Relaxed structures from a DFT study of an O vacancy holding one H in amorphous In-Ga oxide (In:Ga = 3:1)

They can include metastable forms and reference structures, such as a clean host or a free molecule. Learned potentials proposed many of the starting structures, and made any amorphous part.

A periodic cell (Ga18HIn54O107, charge +1), relaxed in r2SCAN:
180
Lattice="13.3473 0 0 0 13.3473 0 0 0 13.3473" pbc="T T T"
In 8.536 12.181 0.126
O 3.655 4.862 0.308
In 7.978 7.06 0.306
O 10.304 0.162 0.354
Ga 5.543 5.166 0.527
O 7.322 0.616 0.586
O 4.359 0.639 0.833
O 1.879 1.634 0.815
In 3.782 2.707 0.824
In 0.381 10.973 0.813
O 5.82 3.386 0.923
In 10.433 9.843 0.965
In 1.925 5.849 1.181
O 6.886 11.208 1.187
O 9.483 6.04 1.263
In 3.105 9.11 1.276
O 11.561 3.899 1.45
O 0.025 6.857 1.373
In 0.094 2.568 1.5
O 6.361 6.447 1.577
In 2.568 13.161 1.649
O 8.927 8.631 1.832
In 7.444 2.352 1.905
O 5.103 9.339 2.029
O 3.222 11.167 2.011
O 9.503 11.569 1.987
O 1.222 9.459 2.164
O 3.162 7.182 2.271
Ga 10.413 13.31 2.266
O 11.857 1.321 2.414
O 1.042 4.422 2.462
O 11.849 10.023 2.462
O 0.731 12.266 2.482
O 9.116 1.187 2.841
In 12.464 5.356 2.822
Ga 9.594 7.116 2.777
In 7.921 10.347 2.826
O 3.654 3.046 2.946
O 8.468 3.859 3.019
In 12.988 8.297 2.992
In 5.057 11.379 3.017
In 5.572 7.548 3.133
In 10.389 2.815 3.22
O 11.317 7.077 3.303
O 1.061 1.868 3.382
O 3.917 13.313 3.489
O 6.351 1.669 3.629
Ga 4.54 1.705 3.758
In 1.811 10.839 3.783
O 11.341 12.529 3.812
In 13.153 0.362 3.867
O 6.855 11.82 3.907
Ga 7.597 5.144 4.009
O 6.883 8.969 3.995
O 5.815 5.593 4.13
O 8.456 6.786 4.148
O 11.851 3.894 4.177
In 2.501 7.07 4.241
Ga 11.706 10.806 4.202
In 1.995 3.474 4.251
O 0.448 6.676 4.28
H 9.368 10.166 4.284
O 13.185 9.796 4.648
O 3.838 10.949 4.764
In 7.136 0.245 4.952
O 4.38 7.724 4.95
O 2.169 9.039 5.069
O 1.464 12.535 5.097
O 2.807 5.233 5.216
O 3.835 1.775 5.546
O 10.089 2.247 5.575
O 7.953 4.634 5.737
Ga 9.273 10.954 5.683
In 3.568 12.91 5.656
O 12.481 0.898 5.821
In 7.502 8.185 5.769
Ga 4.015 9.401 5.772
O 8.857 12.713 5.86
In 4.785 5.69 5.973
O 11.076 10.882 6.042
In 12.011 3.144 6.141
O 0.745 3.616 6.106
Ga 8.565 3.021 6.188
In 0.357 5.776 6.245
Ga 0.753 9.229 6.245
O 5.584 12.894 6.318
O 7.198 1.802 6.474
In 10.598 0.323 6.56
O 11.67 5.389 6.567
O 5.747 9.557 6.557
O 6.313 6.9 6.931
O 8.306 9.976 6.882
In 0.468 12.742 6.897
In 4.981 2.238 7.2
O 8.978 7.187 7.224
O 0.496 7.695 7.177
O 0.417 10.625 7.366
O 5.488 4.268 7.473
Ga 10.719 6.566 7.535
O 3.311 9.373 7.544
In 6.481 11.333 7.453
In 7.706 5.462 7.671
O 2.695 12.441 7.739
O 3.833 6.492 7.829
O 0.936 1.095 8.04
O 8.723 3.569 7.985
O 11.976 12.699 8.036
O 11.271 8.297 8.121
In 11.79 10.571 8.102
O 0.89 5.255 8.239
In 5.129 8.319 8.226
O 11.916 2.706 8.277
In 1.25 3.21 8.314
O 9.694 0.864 8.417
In 7.753 1.541 8.6
O 3.192 2.267 8.611
Ga 3.229 10.853 8.646
In 8.978 8.886 8.663
Ga 2.29 6.269 8.812
O 5.747 1.395 8.928
O 7.447 12.557 8.927
O 5.022 11.163 8.989
Ga 2.431 0.462 9.054
O 10.354 5.61 9.141
In 13.081 7.973 9.232
O 6.97 8.862 9.207
O 10.052 10.679 9.334
In 12.607 0.937 9.423
In 10.347 3.48 9.427
In 4.971 5.292 9.351
O 7.097 5.864 9.653
O 1.653 7.622 9.829
In 9.479 12.622 9.804
O 2.968 4.931 9.947
O 12.674 9.952 10.07
O 4.656 7.526 10.209
O 2.494 10.358 10.236
O 0.516 2.592 10.322
In 5.701 12.677 10.266
O 0.937 13.136 10.348
O 8.497 2.72 10.405
O 3.599 0.221 10.475
In 4.505 2.186 10.52
O 9.604 8.184 10.541
Ga 10.454 6.562 10.733
O 11.185 0.218 10.768
O 5.562 3.913 10.77
O 12.274 6.934 10.924
In 6.676 7.631 10.861
In 0.845 11.174 11.223
In 7.542 4.449 11.286
In 2.877 8.479 11.258
In 10.881 9.76 11.261
O 11.168 3.696 11.465
O 8.401 12.982 11.508
O 6.02 1.089 11.612
Ga 12.871 3.141 11.785
In 2.354 4.628 11.854
O 9.272 5.74 11.9
O 3.075 2.601 12.016
In 1.717 0.89 12.094
In 8.127 1.553 12.131
O 5.628 11.806 12.211
O 6.536 5.898 12.429
Ga 11.699 0.023 12.533
O 1.897 6.7 12.514
O 7.22 8.636 12.551
O 1.121 9.463 12.624
O 9.572 10.61 12.592
O 12.428 11.632 12.617
O 12.918 1.466 12.741
In 13.296 7.621 12.699
O 4.072 8.966 12.826
O 0.604 4.117 12.918
O 11.564 8.716 12.991
O 1.734 12.32 13.05
Ga 5.696 0.054 13.154
O 8.425 3.278 13.236
In 10.175 4.432 13.34
In 5.816 9.98 13.279

A periodic cell (Ga18HIn54O107, charge +1), relaxed in HSE06:
180
Lattice="13.3473 0 0 0 13.3473 0 0 0 13.3473" pbc="T T T"
In 8.576 12.187 0.127
O 3.644 4.843 0.323
In 7.938 7.066 0.321
O 10.36 0.127 0.355
Ga 5.535 5.155 0.537
O 7.329 0.617 0.584
O 4.374 0.646 0.841
O 1.887 1.629 0.841
In 3.782 2.701 0.85
In 0.493 11 0.755
O 5.813 3.384 0.959
In 10.435 9.835 0.971
O 6.948 11.17 1.134
In 1.916 5.866 1.177
O 9.449 6.041 1.237
In 3.131 9.102 1.328
O 11.55 3.903 1.426
O 0.022 6.862 1.368
In 0.098 2.564 1.496
O 6.306 6.479 1.56
In 2.605 13.157 1.661
O 8.918 8.623 1.816
In 7.441 2.333 1.925
O 3.22 11.15 2.048
O 9.517 11.567 1.984
O 5.12 9.347 2.063
O 1.197 9.473 2.126
O 3.122 7.189 2.281
Ga 10.446 13.304 2.259
O 11.878 1.331 2.406
O 1.034 4.432 2.44
O 0.758 12.274 2.458
O 11.726 9.9 2.565
O 9.153 1.201 2.797
In 12.458 5.341 2.8
Ga 9.6 7.113 2.757
In 7.926 10.357 2.81
O 3.649 3.013 2.972
O 8.458 3.845 3.027
In 12.987 8.281 2.993
In 5.036 11.353 3.075
In 10.393 2.819 3.191
In 5.618 7.558 3.165
O 11.322 7.033 3.275
O 1.026 1.907 3.4
O 3.916 13.299 3.502
O 6.36 1.637 3.647
Ga 4.55 1.683 3.783
In 1.782 10.84 3.784
O 11.395 12.505 3.773
In 13.162 0.364 3.854
O 6.849 11.84 3.855
Ga 7.622 5.143 4.027
O 6.915 8.979 4.012
O 5.844 5.61 4.14
O 8.465 6.787 4.131
In 1.98 3.504 4.227
O 11.821 3.904 4.164
Ga 11.692 10.78 4.214
O 0.457 6.677 4.291
In 2.504 7.065 4.252
H 9.317 10.182 4.293
O 13.226 9.828 4.634
O 3.815 10.94 4.79
O 4.383 7.723 4.944
In 7.118 0.217 4.986
O 2.173 9.025 5.07
O 1.465 12.543 5.095
O 2.84 5.225 5.187
O 3.878 1.719 5.577
O 10.076 2.268 5.597
Ga 9.26 10.966 5.695
In 3.572 12.891 5.675
O 12.461 0.899 5.799
O 7.96 4.638 5.755
In 7.5 8.204 5.791
Ga 4.007 9.388 5.784
O 8.886 12.733 5.839
In 4.797 5.699 5.966
O 11.056 10.806 6.027
In 12.002 3.158 6.119
O 0.727 3.641 6.094
Ga 8.548 3.02 6.213
Ga 0.754 9.24 6.24
In 0.34 5.798 6.259
O 5.599 12.816 6.312
O 7.191 1.793 6.49
In 10.584 0.379 6.586
O 11.673 5.404 6.58
O 5.738 9.54 6.577
O 6.322 6.899 6.925
O 8.291 9.996 6.902
In 0.447 12.757 6.872
In 4.971 2.257 7.218
O 8.98 7.207 7.237
O 0.482 7.714 7.181
O 0.396 10.643 7.347
O 5.46 4.271 7.452
Ga 10.723 6.585 7.543
O 3.311 9.369 7.549
In 6.473 11.306 7.494
In 7.718 5.485 7.674
O 2.7 12.445 7.738
O 3.853 6.489 7.851
O 0.928 1.091 8.025
O 8.695 3.582 8.005
O 11.964 12.707 8.006
O 11.28 8.303 8.133
In 11.776 10.583 8.086
O 11.838 2.668 8.239
O 0.954 5.252 8.213
In 5.124 8.308 8.237
In 1.256 3.208 8.284
O 9.645 0.832 8.428
In 7.734 1.544 8.618
O 3.176 2.275 8.615
Ga 3.227 10.854 8.636
In 8.972 8.897 8.679
Ga 2.311 6.283 8.844
O 5.738 1.412 8.923
Ga 2.426 0.467 9.049
O 5.012 11.141 9.005
O 7.415 12.54 8.971
O 10.36 5.614 9.136
In 13.088 8.002 9.238
O 6.971 8.831 9.212
In 4.972 5.258 9.333
O 10.048 10.685 9.326
In 12.605 0.947 9.404
In 10.335 3.491 9.427
O 7.064 5.863 9.647
O 1.649 7.634 9.843
In 9.466 12.614 9.82
O 2.993 4.966 9.99
O 12.66 9.974 10.051
O 4.631 7.575 10.222
O 2.476 10.372 10.216
O 0.462 2.626 10.253
In 5.67 12.657 10.278
O 3.621 0.218 10.442
O 8.488 2.723 10.407
O 0.957 13.17 10.356
In 4.507 2.17 10.532
O 9.627 8.191 10.534
O 11.213 0.187 10.744
O 5.574 3.889 10.746
Ga 10.461 6.563 10.725
O 12.273 6.968 10.926
In 6.632 7.617 10.862
In 0.831 11.188 11.172
In 7.54 4.453 11.276
In 2.863 8.519 11.274
In 10.892 9.743 11.257
O 11.163 3.687 11.455
O 8.44 13.006 11.534
O 6.017 1.072 11.613
Ga 12.871 3.143 11.756
In 2.362 4.622 11.873
O 9.277 5.722 11.869
O 3.068 2.582 12.017
In 1.723 0.885 12.124
In 8.097 1.562 12.127
O 5.614 11.806 12.219
O 6.534 5.873 12.437
Ga 11.726 0.021 12.509
O 1.887 6.694 12.529
O 7.184 8.613 12.54
O 1.122 9.472 12.558
O 9.627 10.628 12.591
O 12.517 11.663 12.607
O 12.946 1.466 12.708
In 13.305 7.637 12.701
O 0.609 4.099 12.89
O 4.045 9.006 12.857
O 11.598 8.752 12.998
O 1.823 12.331 13.048
Ga 5.708 0.046 13.164
O 8.416 3.278 13.22
In 10.154 4.43 13.324
In 5.813 9.983 13.274

A periodic cell (Ga18HIn54O107, net moment 1 μB), relaxed in r2SCAN:
180
Lattice="13.3473 0 0 0 13.3473 0 0 0 13.3473" pbc="T T T"
In 10.181 4.402 0
O 3.669 4.84 0.216
In 8.511 12.095 0.217
In 7.975 7.034 0.31
O 10.299 0.091 0.419
Ga 5.566 5.096 0.422
O 7.341 0.561 0.609
O 4.34 0.653 0.791
In 3.754 2.706 0.798
In 0.247 11.14 0.81
O 1.864 1.62 0.851
O 5.815 3.323 0.852
In 10.471 9.755 1.003
In 1.912 5.785 1.141
In 2.906 9.12 1.068
O 9.48 6.004 1.25
O 6.923 11.04 1.271
O 0.039 6.838 1.368
O 11.565 3.845 1.458
O 6.393 6.302 1.547
In 0.069 2.506 1.583
In 2.627 13.126 1.684
O 4.911 9.192 1.773
In 7.439 2.316 1.877
O 8.929 8.607 1.859
O 12.255 10.054 1.957
O 3.204 11.118 2.028
O 9.537 11.49 2.074
O 3.257 6.999 2.205
O 1.012 4.382 2.448
Ga 10.408 13.223 2.357
O 11.835 1.24 2.48
O 0.794 12.253 2.517
O 1.538 9.037 2.654
In 12.466 5.352 2.822
Ga 9.571 7.084 2.767
O 9.09 1.114 2.905
O 3.628 3.095 2.908
In 5.339 7.413 2.935
O 8.452 3.821 2.975
In 12.915 8.356 2.993
In 8.023 10.298 3.04
In 5.118 11.002 2.989
In 10.378 2.761 3.236
O 11.294 7.059 3.253
O 3.859 0.025 3.483
O 1.01 1.853 3.451
O 6.316 1.715 3.603
Ga 4.503 1.745 3.73
O 6.486 8.985 3.737
H 10.588 9.56 3.791
In 1.819 10.786 3.825
In 13.164 0.27 3.918
Ga 7.504 5.086 3.931
O 6.785 11.819 3.891
O 11.366 12.425 3.894
O 8.305 6.765 4.02
O 5.73 5.543 4.103
In 2.379 7.284 4.096
In 1.992 3.486 4.249
O 11.829 3.879 4.171
O 0.373 6.707 4.269
Ga 11.413 10.682 4.443
O 13.074 9.846 4.692
O 3.876 10.933 4.771
In 7.114 0.25 4.868
O 4.306 7.751 4.915
O 8.712 9.668 5.05
O 1.461 12.494 5.139
O 2.656 5.364 5.173
O 2.14 9.101 5.284
In 7.353 8.153 5.441
O 3.787 1.873 5.514
O 10.118 2.188 5.562
O 8.012 4.614 5.643
In 3.532 12.944 5.567
Ga 4.024 9.402 5.801
O 12.496 0.836 5.87
In 4.67 5.733 5.912
O 8.754 12.708 5.904
Ga 8.601 3 6.145
In 12.023 3.111 6.136
O 0.756 3.565 6.101
In 0.434 5.752 6.189
Ga 0.608 9.216 6.257
Ga 9.035 10.936 6.258
O 10.899 11.063 6.316
O 5.494 13.053 6.321
O 7.212 1.811 6.421
In 10.616 0.199 6.526
O 5.91 9.653 6.524
O 11.73 5.361 6.558
O 6.325 6.933 6.798
In 0.493 12.714 6.958
In 5.007 2.231 7.149
O 9.027 7.158 7.182
O 0.413 7.666 7.187
O 5.498 4.296 7.393
O 0.394 10.598 7.429
In 7.707 5.472 7.543
Ga 10.762 6.531 7.514
In 6.342 11.507 7.46
O 3.494 9.37 7.617
O 3.88 6.506 7.794
O 2.69 12.409 7.769
O 8.755 3.575 7.941
O 0.969 1.089 8.064
O 11.258 8.303 8.142
O 0.939 5.224 8.2
In 5.28 8.321 8.17
O 12.042 12.713 8.16
O 11.953 2.711 8.284
In 1.266 3.182 8.289
In 11.827 10.61 8.253
O 9.704 0.808 8.363
In 7.788 1.559 8.549
O 3.218 2.264 8.616
In 9.086 8.8 8.615
Ga 2.332 6.244 8.737
Ga 3.236 10.848 8.693
O 5.789 1.459 8.903
O 7.434 12.592 8.947
Ga 2.47 0.455 9.07
O 10.434 5.599 9.142
O 7.091 8.891 9.134
O 5.022 11.188 9.051
In 13.095 7.936 9.24
In 5.036 5.289 9.299
In 10.379 3.483 9.416
O 10.036 10.664 9.402
In 12.637 0.965 9.462
O 7.17 5.839 9.565
O 1.707 7.609 9.741
In 9.489 12.645 9.823
O 3.039 4.97 9.923
O 4.825 7.495 10.139
O 12.69 9.886 10.165
O 2.459 10.298 10.249
In 5.739 12.675 10.334
O 0.532 2.61 10.352
O 8.548 2.678 10.387
O 0.983 13.154 10.379
O 3.675 0.2 10.456
In 4.535 2.181 10.506
O 9.556 8.105 10.535
O 5.598 3.91 10.735
O 11.117 0.383 10.79
Ga 10.509 6.524 10.754
In 6.875 7.608 10.786
O 12.335 6.885 10.914
In 3.024 8.348 11.106
In 7.587 4.413 11.227
In 10.825 9.711 11.289
In 0.89 11.181 11.281
O 11.191 3.723 11.471
O 6.061 1.093 11.625
O 8.422 12.906 11.553
Ga 12.891 3.183 11.814
In 2.373 4.641 11.796
O 9.292 5.693 11.879
O 3.071 2.587 11.986
In 1.686 0.924 12.131
In 8.182 1.493 12.13
O 5.685 11.798 12.268
O 6.585 5.867 12.368
Ga 11.646 0.076 12.533
O 1.92 6.764 12.476
O 7.238 8.597 12.527
O 12.42 11.709 12.477
In 13.289 7.647 12.739
O 4.023 9.065 12.664
O 9.588 10.573 12.666
O 12.892 1.507 12.786
O 0.652 4.19 12.89
O 11.417 8.516 12.912
O 1.1 9.523 12.955
O 1.723 12.345 13.058
Ga 5.71 0.062 13.176
O 8.454 3.213 13.233
In 5.814 9.92 13.27

A periodic cell (Ga18HIn54O107, net moment 1 μB), relaxed in HSE06:
180
Lattice="13.3473 0 0 0 13.3473 0 0 0 13.3473" pbc="T T T"
O 3.664 4.817 0.232
In 8.544 12.1 0.211
In 7.948 7.022 0.31
O 10.345 0.071 0.411
Ga 5.568 5.07 0.427
O 7.345 0.56 0.61
O 4.341 0.654 0.796
In 3.75 2.695 0.833
In 0.253 11.147 0.824
O 1.865 1.618 0.883
O 5.807 3.308 0.888
In 10.481 9.759 0.994
In 1.922 5.809 1.139
In 2.904 9.153 1.066
O 9.453 6.006 1.237
O 6.98 11 1.218
O 11.558 3.865 1.441
O 0.055 6.845 1.368
O 6.36 6.313 1.529
In 0.07 2.514 1.584
In 2.654 13.11 1.697
O 8.946 8.613 1.85
O 4.91 9.178 1.75
In 7.434 2.293 1.907
O 12.264 10.043 1.945
O 3.229 11.111 2.055
O 9.552 11.496 2.064
O 3.248 6.998 2.227
Ga 10.439 13.236 2.333
O 1.006 4.399 2.422
O 11.862 1.261 2.467
O 0.82 12.252 2.521
O 1.548 9.046 2.659
O 9.136 1.153 2.84
In 12.464 5.359 2.808
Ga 9.571 7.09 2.753
O 3.626 3.082 2.945
In 5.321 7.406 2.926
O 8.43 3.818 2.983
In 12.925 8.357 2.985
In 8.031 10.305 3.006
In 5.121 10.918 3.027
In 10.382 2.781 3.211
O 11.302 7.063 3.211
O 3.82 0.038 3.51
O 0.977 1.899 3.47
O 6.314 1.667 3.622
O 6.466 8.993 3.708
Ga 4.5 1.733 3.767
H 10.57 9.577 3.794
In 1.82 10.786 3.834
O 6.777 11.823 3.824
O 11.412 12.422 3.836
In 13.178 0.284 3.908
Ga 7.513 5.098 3.946
O 8.312 6.776 4.02
O 5.741 5.571 4.11
In 2.371 7.288 4.106
In 1.968 3.527 4.224
O 11.796 3.909 4.161
O 0.375 6.703 4.276
Ga 11.426 10.695 4.425
O 13.068 9.831 4.681
O 3.865 10.913 4.78
In 7.059 0.201 4.912
O 4.293 7.756 4.917
O 8.671 9.684 5.031
O 1.468 12.488 5.149
O 2.665 5.365 5.164
O 2.125 9.095 5.295
In 7.32 8.176 5.415
O 3.838 1.812 5.564
O 10.108 2.21 5.576
In 3.544 12.921 5.583
O 7.996 4.607 5.655
O 12.48 0.827 5.849
Ga 4.002 9.391 5.822
O 8.781 12.733 5.845
In 4.67 5.75 5.908
In 12.008 3.131 6.12
O 0.734 3.578 6.088
Ga 8.578 2.992 6.159
In 0.43 5.763 6.201
Ga 9.04 10.967 6.206
Ga 0.585 9.213 6.254
O 10.894 11.064 6.296
O 5.511 12.943 6.327
O 7.195 1.798 6.439
In 10.605 0.241 6.54
O 5.899 9.634 6.534
O 11.742 5.37 6.572
O 6.34 6.938 6.781
In 0.48 12.72 6.944
In 5 2.269 7.181
O 9.047 7.148 7.221
O 0.4 7.672 7.2
O 5.469 4.314 7.382
O 0.358 10.605 7.407
In 7.717 5.49 7.538
Ga 10.781 6.535 7.537
In 6.349 11.453 7.517
O 3.501 9.365 7.633
O 3.897 6.508 7.806
O 2.686 12.4 7.785
O 8.732 3.582 7.951
O 0.966 1.081 8.055
O 12.042 12.726 8.142
O 1.006 5.209 8.17
In 5.284 8.304 8.168
O 11.265 8.307 8.156
In 11.807 10.634 8.243
O 11.876 2.671 8.25
In 1.273 3.171 8.261
O 9.652 0.757 8.362
In 7.773 1.557 8.56
O 3.203 2.27 8.634
In 9.095 8.78 8.639
Ga 3.232 10.843 8.705
Ga 2.349 6.253 8.758
O 5.786 1.485 8.902
O 7.4 12.575 8.992
Ga 2.465 0.455 9.077
O 7.1 8.859 9.132
O 5.016 11.152 9.082
O 10.465 5.591 9.156
In 5.037 5.269 9.294
In 13.105 7.98 9.252
In 12.636 0.973 9.446
In 10.369 3.489 9.416
O 10.024 10.662 9.388
O 7.149 5.838 9.559
O 1.707 7.616 9.75
In 9.47 12.63 9.839
O 3.062 5.012 9.966
O 4.815 7.512 10.139
O 12.681 9.917 10.156
O 0.481 2.645 10.283
O 2.435 10.297 10.253
O 3.702 0.192 10.429
O 8.543 2.677 10.386
In 5.711 12.651 10.354
O 1.007 13.19 10.402
In 4.536 2.165 10.522
O 9.592 8.104 10.541
O 5.608 3.889 10.714
O 11.139 0.347 10.764
Ga 10.532 6.52 10.76
In 6.84 7.594 10.782
O 12.35 6.917 10.918
In 3.026 8.356 11.109
In 7.59 4.413 11.212
In 10.84 9.697 11.281
In 0.906 11.208 11.297
O 11.184 3.715 11.468
O 6.054 1.075 11.632
O 8.45 12.931 11.576
Ga 12.891 3.19 11.781
In 2.386 4.629 11.813
O 9.3 5.682 11.862
O 3.062 2.565 11.992
In 8.146 1.504 12.13
In 1.68 0.921 12.175
O 5.672 11.796 12.281
O 6.585 5.834 12.371
Ga 11.667 0.078 12.509
O 1.926 6.769 12.492
O 7.214 8.564 12.516
O 12.476 11.734 12.485
O 4.01 9.094 12.66
O 9.637 10.591 12.652
O 12.913 1.515 12.754
In 13.303 7.662 12.75
O 0.655 4.185 12.852
O 11.446 8.537 12.912
O 1.108 9.537 12.978
O 1.749 12.349 13.076
Ga 5.715 0.053 13.191
O 8.443 3.218 13.213
In 10.162 4.397 13.338
In 5.818 9.915 13.261

A periodic cell (Ga18HIn54O107, charge -1), relaxed in r2SCAN:
180
Lattice="13.3473 0 0 0 13.3473 0 0 0 13.3473" pbc="T T T"
In 10.187 4.408 0.008
In 5.874 9.926 0.006
In 8.54 12.098 0.178
O 10.305 0.152 0.344
O 3.67 4.827 0.279
In 8.009 7.036 0.331
Ga 5.559 5.124 0.525
O 7.349 0.57 0.618
O 4.372 0.633 0.812
O 1.885 1.6 0.84
In 3.78 2.685 0.82
In 0.369 10.923 0.812
O 5.83 3.345 0.923
In 10.455 9.737 0.936
In 1.922 5.802 1.157
In 3.136 9.037 1.246
O 9.488 5.987 1.291
O 0.044 6.824 1.341
O 6.983 11.078 1.304
In 0.098 2.508 1.549
O 11.583 3.846 1.454
O 6.385 6.386 1.583
In 2.616 13.103 1.632
In 7.461 2.316 1.921
O 8.944 8.599 1.857
O 3.302 11.13 1.94
O 5.097 9.237 2.004
O 12.189 10.036 1.964
O 9.6 11.516 1.971
O 3.206 7.076 2.255
O 1.372 9.352 2.256
Ga 10.456 13.241 2.266
O 11.873 1.256 2.441
O 1.046 4.38 2.46
O 0.825 12.24 2.471
O 9.143 1.13 2.839
In 12.482 5.322 2.818
Ga 9.609 7.104 2.794
O 3.637 3.034 2.931
In 12.976 8.325 2.933
O 8.486 3.814 3.042
In 5.095 11.262 2.981
In 5.585 7.484 3.14
In 8.098 10.405 3.1
In 10.403 2.753 3.245
O 11.352 7.038 3.24
O 1.019 1.841 3.44
O 3.895 13.307 3.486
O 6.336 1.709 3.645
Ga 4.522 1.691 3.748
O 11.421 12.384 3.748
In 1.824 10.8 3.779
In 13.178 0.248 3.877
H 10.678 9.378 3.908
O 6.765 11.917 3.883
Ga 7.621 5.116 4.025
O 6.811 8.951 3.993
O 5.829 5.536 4.145
O 8.451 6.77 4.143
O 11.852 3.862 4.189
In 2.48 7.063 4.207
In 1.998 3.439 4.268
O 0.433 6.663 4.262
Ga 11.503 10.641 4.278
O 13.174 9.836 4.593
O 3.836 10.909 4.744
O 4.358 7.69 4.949
In 7.084 0.273 4.983
O 2.157 9.005 5.109
O 1.474 12.498 5.123
O 2.787 5.219 5.204
O 3.814 1.786 5.537
Ga 9.07 10.936 5.548
O 10.093 2.176 5.581
In 3.56 12.885 5.626
O 8.016 4.615 5.746
O 12.451 0.806 5.827
In 7.495 8.243 5.78
Ga 3.997 9.371 5.785
In 4.77 5.685 5.967
O 8.701 12.724 5.984
In 12.015 3.048 6.141
O 0.735 3.577 6.112
O 10.901 11.083 6.129
Ga 8.597 2.99 6.208
In 0.33 5.74 6.22
Ga 0.678 9.198 6.19
O 5.53 12.93 6.379
In 10.576 0.14 6.544
O 7.173 1.834 6.489
O 11.649 5.36 6.568
O 5.728 9.567 6.564
O 6.315 6.899 6.917
In 0.466 12.697 6.923
O 8.273 9.995 6.988
O 0.458 7.666 7.141
In 4.983 2.208 7.194
O 8.969 7.175 7.227
O 0.347 10.576 7.332
O 5.478 4.255 7.461
Ga 10.708 6.549 7.535
In 6.504 11.353 7.458
O 3.325 9.348 7.577
In 7.706 5.453 7.659
O 3.835 6.474 7.819
O 2.678 12.399 7.761
O 0.946 1.08 8.035
O 8.731 3.545 8.005
O 11.26 8.29 8.098
In 11.723 10.556 8.083
O 12.012 12.675 8.111
O 0.898 5.238 8.213
In 5.138 8.299 8.234
O 11.947 2.713 8.293
In 1.255 3.193 8.321
O 9.716 0.834 8.404
In 7.771 1.509 8.598
O 3.196 2.237 8.626
In 8.947 8.873 8.68
Ga 3.255 10.833 8.669
Ga 2.29 6.255 8.792
O 5.767 1.425 8.936
O 5.049 11.139 9.009
O 7.443 12.573 8.975
Ga 2.442 0.437 9.063
O 10.344 5.59 9.144
In 13.08 7.963 9.196
In 4.968 5.252 9.34
O 6.942 8.804 9.258
In 12.617 0.936 9.424
In 10.36 3.465 9.435
O 10.038 10.671 9.384
O 7.093 5.81 9.65
O 1.661 7.62 9.794
In 9.494 12.624 9.823
O 2.955 4.894 9.914
O 12.673 9.92 10.048
O 4.638 7.454 10.213
O 0.526 2.587 10.336
O 2.5 10.341 10.254
In 5.726 12.629 10.314
O 8.521 2.678 10.431
O 0.963 13.139 10.353
O 3.646 0.173 10.463
In 4.531 2.142 10.534
O 9.608 8.147 10.515
Ga 10.476 6.543 10.742
O 11.159 0.306 10.779
O 5.54 3.9 10.803
O 12.318 6.849 10.858
In 6.645 7.564 10.892
In 10.876 9.738 11.241
In 0.833 11.153 11.212
In 7.548 4.399 11.284
In 2.871 8.443 11.26
O 11.183 3.68 11.481
O 8.426 12.918 11.55
O 6.066 1.06 11.625
Ga 12.885 3.128 11.806
In 2.373 4.598 11.829
O 9.288 5.704 11.903
O 3.074 2.558 12.012
In 1.701 0.866 12.119
In 8.217 1.491 12.169
O 5.697 11.767 12.28
O 6.562 5.855 12.435
Ga 11.697 0.003 12.52
O 1.91 6.678 12.485
O 12.439 11.625 12.518
O 7.239 8.583 12.557
O 1.094 9.42 12.626
O 9.585 10.565 12.598
In 13.272 7.579 12.669
O 12.927 1.449 12.76
O 4.108 8.954 12.791
O 0.635 4.114 12.913
O 11.427 8.499 12.869
O 1.73 12.284 13.041
Ga 5.733 0.044 13.171
O 8.449 3.232 13.259
